Relaxed structures from a DFT study of cyclo[C(C(C)(CH2))CHCHC(CO)CHCH] adsorbed on Ru(10-11)

They can include metastable forms and reference structures, such as a clean host or a free molecule. Learned potentials proposed many of the starting structures, and made any amorphous part.

A slab (C10H6ORu96), relaxed in rev-vdW-DF2 with the first 48 atoms held:
113
Lattice="12.7002 0 0 -2.2867 12.4927 0 0 0 22.5" pbc="T T F"
Ru -0.196 1.928 6
Ru 6.154 1.928 6
Ru 1.54 4.01 6
Ru 7.89 4.01 6
Ru 3.275 6.092 6
Ru 9.625 6.092 6
Ru -1.339 8.174 6
Ru 5.011 8.174 6
Ru 0.396 10.256 6
Ru 6.746 10.256 6
Ru 2.132 12.338 6
Ru 8.482 12.338 6
Ru 2.401 1.528 6.343
Ru 8.751 1.528 6.343
Ru 4.136 3.61 6.343
Ru 10.486 3.61 6.343
Ru -0.478 5.692 6.343
Ru 5.872 5.692 6.343
Ru 1.257 7.774 6.343
Ru 7.607 7.774 6.343
Ru 2.993 9.856 6.343
Ru 9.343 9.856 6.343
Ru -1.622 11.938 6.343
Ru 4.728 11.938 6.343
Ru 4.419 1.61 8.058
Ru 10.769 1.61 8.058
Ru -0.196 3.692 8.058
Ru 6.154 3.692 8.058
Ru 1.54 5.774 8.058
Ru 7.89 5.774 8.058
Ru 3.275 7.856 8.058
Ru 9.625 7.856 8.058
Ru -1.339 9.939 8.058
Ru 5.011 9.939 8.058
Ru 0.396 12.021 8.058
Ru 6.746 12.021 8.058
Ru 0.665 1.21 8.401
Ru 7.015 1.21 8.401
Ru 2.401 3.292 8.401
Ru 8.751 3.292 8.401
Ru 4.136 5.374 8.401
Ru 10.486 5.374 8.401
Ru -0.478 7.456 8.401
Ru 5.872 7.456 8.401
Ru 1.257 9.539 8.401
Ru 7.607 9.539 8.401
Ru 2.993 11.621 8.401
Ru 9.343 11.621 8.401
Ru 9.035 1.279 10.124
Ru 4.411 3.384 10.15
Ru 6.135 5.468 10.137
Ru 7.875 7.554 10.127
Ru 3.263 9.632 10.142
Ru -1.327 11.71 10.116
Ru 2.678 1.3 10.151
Ru 10.753 3.376 10.162
Ru -0.203 5.458 10.155
Ru 1.532 7.546 10.151
Ru 9.63 9.632 10.166
Ru 5.009 11.705 10.163
Ru 5.269 0.9 10.469
Ru 11.61 0.9 10.48
Ru 0.652 2.978 10.472
Ru 7.018 2.99 10.475
Ru 2.382 5.062 10.482
Ru 8.746 5.073 10.463
Ru 4.128 7.143 10.478
Ru 10.471 7.14 10.47
Ru -0.496 9.235 10.481
Ru 5.88 9.243 10.495
Ru 1.248 11.307 10.479
Ru 7.603 11.286 10.492
Ru 0.974 0.959 12.136
Ru 7.287 0.978 12.127
Ru 2.714 3.038 12.136
Ru 4.428 5.11 12.14
Ru -0.153 7.201 12.12
Ru 6.107 7.2 12.121
Ru 1.557 9.294 12.144
Ru 3.296 11.368 12.133
Ru 9.035 3.04 12.208
Ru 10.831 5.105 12.213
Ru 9.622 11.434 12.19
Ru 7.921 9.275 12.28
Ru 3.536 0.577 12.428
Ru 5.258 2.649 12.425
Ru 11.651 2.599 12.431
Ru 0.722 4.744 12.433
Ru 2.399 6.839 12.428
Ru 4.107 8.913 12.415
Ru -0.464 11.025 12.404
Ru 9.898 0.661 12.484
Ru 6.974 4.663 12.48
Ru 8.715 6.765 12.465
Ru 10.619 8.891 12.544
Ru 5.802 10.962 12.495
C 8.84 4.735 13.37
C 8.353 10.909 13.688
O 7.229 11.636 13.935
C 9.769 5.469 14.227
C 11.091 4.9 14.391
C 8.648 9.642 14.353
C 9.437 6.888 14.49
C 8.037 7.241 14.536
C 7.628 8.633 14.463
C 10.453 7.935 14.608
C 10.051 9.3 14.59
H 11.103 3.839 14.677
H 6.607 8.901 14.738
H -0.849 5.496 14.905
H 7.314 6.501 14.885
H -1.263 7.676 15.005
H 10.691 10.079 15.01

A slab (C10H6ORu96), relaxed in rev-vdW-DF2 with the first 48 atoms held:
113
Lattice="12.7002 0 0 -2.2867 12.4927 0 0 0 22.5" pbc="T T F"
Ru -0.196 1.928 6
Ru 6.154 1.928 6
Ru 1.54 4.01 6
Ru 7.89 4.01 6
Ru 3.275 6.092 6
Ru 9.625 6.092 6
Ru -1.339 8.174 6
Ru 5.011 8.174 6
Ru 0.396 10.256 6
Ru 6.746 10.256 6
Ru 2.132 12.338 6
Ru 8.482 12.338 6
Ru 2.401 1.528 6.343
Ru 8.751 1.528 6.343
Ru 4.136 3.61 6.343
Ru 10.486 3.61 6.343
Ru -0.478 5.692 6.343
Ru 5.872 5.692 6.343
Ru 1.257 7.774 6.343
Ru 7.607 7.774 6.343
Ru 2.993 9.856 6.343
Ru 9.343 9.856 6.343
Ru -1.622 11.938 6.343
Ru 4.728 11.938 6.343
Ru 4.419 1.61 8.058
Ru 10.769 1.61 8.058
Ru -0.196 3.692 8.058
Ru 6.154 3.692 8.058
Ru 1.54 5.774 8.058
Ru 7.89 5.774 8.058
Ru 3.275 7.856 8.058
Ru 9.625 7.856 8.058
Ru -1.339 9.939 8.058
Ru 5.011 9.939 8.058
Ru 0.396 12.021 8.058
Ru 6.746 12.021 8.058
Ru 0.665 1.21 8.401
Ru 7.015 1.21 8.401
Ru 2.401 3.292 8.401
Ru 8.751 3.292 8.401
Ru 4.136 5.374 8.401
Ru 10.486 5.374 8.401
Ru -0.478 7.456 8.401
Ru 5.872 7.456 8.401
Ru 1.257 9.539 8.401
Ru 7.607 9.539 8.401
Ru 2.993 11.621 8.401
Ru 9.343 11.621 8.401
Ru 9.024 1.281 10.093
Ru 6.136 5.47 10.144
Ru 7.873 7.55 10.114
Ru 3.266 9.642 10.15
Ru 5.006 11.719 10.13
Ru 2.681 1.295 10.154
Ru 4.414 3.378 10.154
Ru 10.763 3.373 10.159
Ru -0.203 5.465 10.158
Ru 1.526 7.553 10.155
Ru 9.613 9.631 10.161
Ru -1.356 11.71 10.156
Ru 5.277 0.894 10.473
Ru 11.618 0.919 10.48
Ru 0.663 2.986 10.473
Ru 7.012 2.996 10.473
Ru 2.388 5.065 10.488
Ru 8.754 5.07 10.457
Ru 4.128 7.141 10.482
Ru 10.474 7.15 10.484
Ru -0.508 9.231 10.496
Ru 5.871 9.239 10.497
Ru 1.239 11.306 10.481
Ru 7.603 11.299 10.478
Ru 7.332 0.938 12.126
Ru 0.982 0.964 12.136
Ru 2.723 3.031 12.145
Ru 4.441 5.105 12.144
Ru -0.162 7.215 12.137
Ru 6.101 7.202 12.135
Ru 1.553 9.302 12.149
Ru 3.33 11.374 12.146
Ru 9.652 11.422 12.144
Ru 9.062 3.018 12.193
Ru 10.833 5.123 12.225
Ru 7.888 9.284 12.184
Ru 3.542 0.571 12.427
Ru 5.272 2.635 12.421
Ru 11.676 2.629 12.431
Ru 0.726 4.751 12.43
Ru 2.399 6.849 12.427
Ru 8.711 6.753 12.441
Ru 4.1 8.922 12.422
Ru -0.454 11.017 12.422
Ru 9.879 0.65 12.489
Ru 6.996 4.634 12.473
Ru 10.537 8.918 12.576
Ru 5.894 10.983 12.573
C 8.874 4.705 13.36
C 7.604 10.755 13.79
O 8.42 11.832 13.899
C 9.75 5.486 14.235
C 7.297 8.364 14.348
C 8.156 9.511 14.318
C 11.095 4.992 14.416
C 9.3 6.87 14.497
C 7.866 7.051 14.477
H 6.231 8.51 14.543
C 10.173 8.035 14.647
C 9.604 9.345 14.579
H 11.167 3.938 14.714
H 7.223 6.23 14.802
H -0.882 5.641 14.919
H 10.134 10.191 15.021
H 11.153 7.904 15.112

A slab (C10H6ORu96), relaxed in rev-vdW-DF2 with the first 48 atoms held:
113
Lattice="12.7002 0 0 -2.2867 12.4927 0 0 0 22.5" pbc="T T F"
Ru -0.196 1.928 6
Ru 6.154 1.928 6
Ru 1.54 4.01 6
Ru 7.89 4.01 6
Ru 3.275 6.092 6
Ru 9.625 6.092 6
Ru -1.339 8.174 6
Ru 5.011 8.174 6
Ru 0.396 10.256 6
Ru 6.746 10.256 6
Ru 2.132 12.338 6
Ru 8.482 12.338 6
Ru 2.401 1.528 6.343
Ru 8.751 1.528 6.343
Ru 4.136 3.61 6.343
Ru 10.486 3.61 6.343
Ru -0.478 5.692 6.343
Ru 5.872 5.692 6.343
Ru 1.257 7.774 6.343
Ru 7.607 7.774 6.343
Ru 2.993 9.856 6.343
Ru 9.343 9.856 6.343
Ru -1.622 11.938 6.343
Ru 4.728 11.938 6.343
Ru 4.419 1.61 8.058
Ru 10.769 1.61 8.058
Ru -0.196 3.692 8.058
Ru 6.154 3.692 8.058
Ru 1.54 5.774 8.058
Ru 7.89 5.774 8.058
Ru 3.275 7.856 8.058
Ru 9.625 7.856 8.058
Ru -1.339 9.939 8.058
Ru 5.011 9.939 8.058
Ru 0.396 12.021 8.058
Ru 6.746 12.021 8.058
Ru 0.665 1.21 8.401
Ru 7.015 1.21 8.401
Ru 2.401 3.292 8.401
Ru 8.751 3.292 8.401
Ru 4.136 5.374 8.401
Ru 10.486 5.374 8.401
Ru -0.478 7.456 8.401
Ru 5.872 7.456 8.401
Ru 1.257 9.539 8.401
Ru 7.607 9.539 8.401
Ru 2.993 11.621 8.401
Ru 9.343 11.621 8.401
Ru 2.699 1.294 10.123
Ru 9.021 1.297 10.128
Ru 10.747 3.393 10.091
Ru 7.874 7.556 10.139
Ru 9.595 9.638 10.132
Ru -1.358 11.71 10.146
Ru 5.008 11.702 10.149
Ru 4.415 3.379 10.161
Ru -0.194 5.452 10.167
Ru 6.146 5.469 10.151
Ru 1.53 7.538 10.155
Ru 3.263 9.632 10.152
Ru 5.271 0.897 10.479
Ru 11.608 0.901 10.467
Ru 0.66 2.964 10.467
Ru 7.007 2.981 10.478
Ru 2.372 5.066 10.487
Ru 8.763 5.08 10.491
Ru 4.123 7.138 10.485
Ru 10.51 7.127 10.49
Ru -0.5 9.226 10.486
Ru 5.858 9.223 10.47
Ru 1.238 11.307 10.471
Ru 7.609 11.322 10.5
Ru 7.336 0.934 12.133
Ru 2.735 3.02 12.132
Ru 8.995 3.035 12.112
Ru 4.446 5.112 12.144
Ru 6.175 7.207 12.146
Ru 1.575 9.302 12.131
Ru 7.864 9.293 12.139
Ru 3.289 11.382 12.139
Ru 0.965 0.932 12.184
Ru 10.75 5.095 12.242
Ru 9.632 11.399 12.212
Ru -0.145 7.264 12.277
Ru 3.545 0.565 12.424
Ru 11.571 2.62 12.431
Ru 5.289 2.654 12.433
Ru 6.999 4.749 12.422
Ru 2.47 6.854 12.429
Ru 4.133 8.92 12.424
Ru 10.466 8.977 12.443
Ru -0.47 10.973 12.417
Ru 5.835 10.964 12.431
Ru 9.851 0.547 12.497
Ru 8.729 6.815 12.484
Ru 0.782 4.687 12.552
C 10.619 7.117 13.326
C 12.422 1.161 13.776
O 11.483 0.186 13.946
C -0.999 6.793 14.248
C -0.393 2.491 14.411
C 10.973 3.047 14.514
C 0.751 3.41 14.492
C 10.775 4.487 14.454
C -0.775 5.35 14.476
C 0.014 7.77 14.482
H -0.282 8.811 14.62
H 1.723 2.977 14.746
C 0.541 4.807 14.703
H 10.146 2.416 14.848
H 9.821 4.897 14.793
H 0.918 7.479 15.023
H 1.33 5.422 15.137

A slab (C10H6ORu96), relaxed in rev-vdW-DF2 with the first 48 atoms held:
113
Lattice="12.7002 0 0 -2.2867 12.4927 0 0 0 22.5" pbc="T T F"
Ru -0.196 1.928 6
Ru 6.154 1.928 6
Ru 1.54 4.01 6
Ru 7.89 4.01 6
Ru 3.275 6.092 6
Ru 9.625 6.092 6
Ru -1.339 8.174 6
Ru 5.011 8.174 6
Ru 0.396 10.256 6
Ru 6.746 10.256 6
Ru 2.132 12.338 6
Ru 8.482 12.338 6
Ru 2.401 1.528 6.343
Ru 8.751 1.528 6.343
Ru 4.136 3.61 6.343
Ru 10.486 3.61 6.343
Ru -0.478 5.692 6.343
Ru 5.872 5.692 6.343
Ru 1.257 7.774 6.343
Ru 7.607 7.774 6.343
Ru 2.993 9.856 6.343
Ru 9.343 9.856 6.343
Ru -1.622 11.938 6.343
Ru 4.728 11.938 6.343
Ru 4.419 1.61 8.058
Ru 10.769 1.61 8.058
Ru -0.196 3.692 8.058
Ru 6.154 3.692 8.058
Ru 1.54 5.774 8.058
Ru 7.89 5.774 8.058
Ru 3.275 7.856 8.058
Ru 9.625 7.856 8.058
Ru -1.339 9.939 8.058
Ru 5.011 9.939 8.058
Ru 0.396 12.021 8.058
Ru 6.746 12.021 8.058
Ru 0.665 1.21 8.401
Ru 7.015 1.21 8.401
Ru 2.401 3.292 8.401
Ru 8.751 3.292 8.401
Ru 4.136 5.374 8.401
Ru 10.486 5.374 8.401
Ru -0.478 7.456 8.401
Ru 5.872 7.456 8.401
Ru 1.257 9.539 8.401
Ru 7.607 9.539 8.401
Ru 2.993 11.621 8.401
Ru 9.343 11.621 8.401
Ru 2.666 1.303 10.145
Ru 9.025 1.301 10.149
Ru 10.761 3.384 10.149
Ru 3.255 9.633 10.147
Ru 9.612 9.639 10.113
Ru -1.365 11.713 10.132
Ru 4.414 3.38 10.154
Ru -0.196 5.47 10.163
Ru 6.154 5.464 10.162
Ru 1.532 7.529 10.163
Ru 7.887 7.556 10.157
Ru 4.993 11.716 10.158
Ru 5.274 0.878 10.499
Ru 11.622 0.903 10.469
Ru 0.659 2.994 10.479
Ru 7.009 2.988 10.478
Ru 2.391 5.068 10.478
Ru 8.748 5.066 10.477
Ru 4.125 7.139 10.462
Ru 10.495 7.156 10.484
Ru -0.452 9.205 10.484
Ru 5.859 9.236 10.453
Ru 1.263 11.303 10.5
Ru 7.591 11.292 10.47
Ru 0.947 0.98 12.142
Ru 7.34 0.99 12.147
Ru 2.699 3.049 12.143
Ru 9.047 3.042 12.139
Ru 4.454 5.109 12.138
Ru 10.775 5.107 12.135
Ru 9.607 11.403 12.125
Ru 6.218 7.183 12.154
Ru 1.553 9.291 12.221
Ru 7.887 9.282 12.205
Ru 3.285 11.362 12.245
Ru -0.203 7.177 12.285
Ru 3.506 0.602 12.409
Ru 9.904 0.61 12.428
Ru 5.265 2.655 12.434
Ru 11.618 2.671 12.428
Ru 0.646 4.68 12.437
Ru 7.02 4.715 12.437
Ru 8.782 6.792 12.42
Ru 4.204 8.854 12.387
Ru 10.39 8.884 12.434
Ru 2.493 6.768 12.501
Ru -0.491 11.037 12.458
Ru 5.957 11.088 12.482
C -0.558 9.207 13.337
C 5.698 9.592 13.812
O 6.683 8.679 13.895
C 0.181 8.341 14.22
C 1.605 8.691 14.384
C 4.38 9.37 14.424
C 2.004 10.076 14.392
C 3.394 10.472 14.383
C -0.361 7.044 14.508
C 2.573 7.611 14.57
C 3.959 7.999 14.559
H 11.27 6.981 14.716
H 1.256 10.828 14.655
H 4.715 7.247 14.789
H 3.666 11.418 14.867
H 0.25 6.327 15.059
H 2.285 6.735 15.162
